Relaxed structures from a DFT study of one Cu atom on free-standing monolayer h-BN with a single B vacancy whose 3 rim atoms are replaced by O

They can include metastable forms and reference structures, such as a clean host or a free molecule. Learned potentials proposed many of the starting structures, and made any amorphous part.

A slab (B35CuN33O3, net moment 1 μB), relaxed in r2SCAN+rVV10:
72
Lattice="14.9964 0 0 -7.4982 12.9873 0 0 0 14" pbc="T T F"
B 5.001 0 5.932
B 7.497 0.001 5.932
B 9.993 0 5.932
N 2.459 1.421 5.925
N 4.986 1.441 5.93
N 7.497 1.444 5.931
N 10.008 1.441 5.93
N 12.534 1.421 5.925
O -0.001 1.542 5.919
B 3.723 2.15 5.929
B -1.218 2.173 5.925
B 1.215 2.173 5.925
B 6.241 2.163 5.932
B 8.752 2.163 5.932
B 11.271 2.15 5.929
N -1.251 3.615 5.928
N 1.248 3.615 5.929
N 3.74 3.598 5.929
N 6.245 3.606 5.932
N 8.748 3.606 5.932
N 11.253 3.598 5.929
B -2.501 4.33 5.93
B -0.001 4.337 5.93
B 2.498 4.33 5.93
B 4.993 4.323 5.932
B 7.497 4.327 5.934
B 10 4.323 5.932
N -2.502 5.772 5.93
N -0.001 5.776 5.93
N 2.499 5.772 5.93
N 4.998 5.77 5.931
N 7.497 5.773 5.935
N 9.996 5.77 5.932
B -1.252 6.494 5.931
B 1.249 6.494 5.931
B 3.748 6.491 5.932
B 6.248 6.494 5.936
B 8.746 6.494 5.936
B 11.246 6.491 5.932
N -3.75 7.934 5.932
N -1.251 7.936 5.93
N 1.248 7.936 5.93
N 3.747 7.934 5.931
N 6.249 7.944 5.936
N 8.745 7.944 5.937
B -4.996 8.655 5.937
B -2.499 8.656 5.931
B -0.001 8.658 5.93
B 2.496 8.656 5.931
B 4.993 8.655 5.936
N -4.989 10.096 5.932
N -2.495 10.098 5.929
N -0.001 10.1 5.929
N 2.492 10.098 5.929
N 4.986 10.096 5.931
B -3.738 10.819 5.932
B -1.248 10.823 5.931
B 1.245 10.823 5.93
B 3.735 10.819 5.931
O -6.161 12.219 5.926
O 6.158 12.219 5.929
N -3.742 12.262 5.931
N -1.249 12.266 5.931
N 1.246 12.266 5.931
N 3.739 12.262 5.931
B -5.004 12.959 5.929
B 5.001 12.959 5.93
B 7.497 8.668 5.969
N 7.497 10.149 5.99
B -6.208 10.856 5.96
B 6.205 10.856 5.961
Cu 7.499 10.11 8.081

A slab (B35CuN33O3, net moment 1 μB), relaxed in r2SCAN+rVV10:
72
Lattice="14.9964 0 0 -7.4982 12.9873 0 0 0 14" pbc="T T F"
B 5.001 0 6.12
B 7.497 0.002 6.131
B 9.993 0 6.134
N 2.46 1.421 6.109
N 4.987 1.442 6.116
N 7.497 1.444 6.125
N 10.007 1.442 6.127
N 12.533 1.422 6.119
O -0.001 1.54 6.124
B -1.227 2.18 6.13
B 1.225 2.18 6.126
B 3.726 2.152 6.116
B 6.242 2.164 6.122
B 8.752 2.164 6.127
B 11.268 2.152 6.126
N -1.251 3.616 6.129
N 1.249 3.616 6.128
N 3.741 3.599 6.122
N 6.245 3.607 6.122
N 8.748 3.607 6.124
N 11.253 3.599 6.126
B -2.503 4.332 6.132
B -0.001 4.338 6.137
B 2.5 4.332 6.131
B 4.994 4.325 6.125
B 7.497 4.329 6.124
B 9.999 4.325 6.127
N -2.502 5.773 6.135
N -0.001 5.777 6.143
N 2.499 5.773 6.139
N 4.998 5.772 6.129
N 7.497 5.774 6.122
N 9.995 5.772 6.125
B -1.252 6.495 6.142
B 1.25 6.495 6.146
B 3.749 6.493 6.137
B 6.249 6.499 6.127
B 8.745 6.499 6.123
B 11.245 6.493 6.131
N -3.75 7.935 6.128
N -1.251 7.937 6.143
N 1.248 7.937 6.149
N 3.748 7.935 6.14
N 6.251 7.947 6.125
N 8.742 7.947 6.119
B -4.999 8.655 6.122
B -2.5 8.657 6.135
B -0.001 8.658 6.147
B 2.497 8.657 6.147
B 4.996 8.655 6.134
B 7.497 8.684 6.12
N -4.993 10.097 6.117
N -2.497 10.099 6.131
N -0.001 10.101 6.143
N 2.494 10.099 6.147
N 4.99 10.097 6.133
N 7.497 10.145 6.114
B -6.225 10.836 6.123
B -3.743 10.818 6.124
B -1.249 10.823 6.135
B 1.246 10.823 6.144
B 3.74 10.818 6.141
B 6.222 10.836 6.132
O -6.166 12.218 6.12
O 6.163 12.218 6.132
N -3.743 12.262 6.115
N -1.25 12.266 6.127
N 1.247 12.266 6.136
N 3.74 12.262 6.133
B -4.999 12.959 6.12
B 4.996 12.96 6.134
Cu -7.496 12.985 7.891

A slab (B35N33O3), relaxed in r2SCAN+rVV10:
71
Lattice="14.9964 0 0 -7.4982 12.9873 0 0 0 14" pbc="T T F"
B 4.999 0 7.003
B 7.497 0.001 7.01
B 9.995 0 7
N 2.458 1.42 6.983
N 4.986 1.442 6.998
N 7.497 1.444 7.004
N 10.008 1.442 6.996
N 12.536 1.42 6.981
O -0.001 1.544 6.973
B 3.722 2.15 6.992
B 11.272 2.15 6.99
B -1.218 2.174 6.981
B 1.216 2.174 6.982
B 6.241 2.164 7.001
B 8.753 2.164 7
N -1.251 3.616 6.994
N 1.248 3.616 6.995
N 3.74 3.599 6.997
N 6.245 3.607 7
N 8.749 3.607 6.999
N 11.253 3.599 6.996
B -2.501 4.331 7.001
B -0.001 4.338 7.002
B 2.498 4.331 7.002
B 4.993 4.325 7
B 7.497 4.329 7
B 10 4.325 7
N -2.502 5.773 7.012
N -0.001 5.777 7.016
N 2.499 5.773 7.012
N 4.998 5.772 7.003
N 7.497 5.775 6.999
N 9.995 5.772 7.003
B -1.252 6.495 7.019
B 1.249 6.495 7.019
B 3.749 6.493 7.01
B 6.249 6.5 7
B 8.745 6.5 7
B 11.245 6.493 7.01
N -3.75 7.936 7.013
N -1.251 7.937 7.027
N 1.248 7.937 7.026
N 3.748 7.936 7.011
N 6.252 7.948 6.996
N 8.742 7.948 6.997
B -4.999 8.657 7.002
B -2.5 8.657 7.02
B -0.001 8.658 7.028
B 2.497 8.657 7.018
B 4.996 8.657 7
B 7.497 8.689 6.991
N -4.993 10.097 6.996
N -2.497 10.099 7.018
N -0.001 10.101 7.026
N 2.494 10.099 7.015
N 4.99 10.097 6.993
N 7.497 10.148 6.982
B -6.226 10.847 6.983
B -3.743 10.819 7.003
B -1.249 10.823 7.02
B 1.247 10.823 7.019
B 3.741 10.819 7
B 6.223 10.847 6.981
O -6.163 12.216 6.975
O 6.16 12.216 6.972
N -3.743 12.262 6.997
N -1.25 12.266 7.013
N 1.247 12.266 7.012
N 3.74 12.262 6.993
B -5.009 12.955 6.984
B 5.006 12.955 6.981
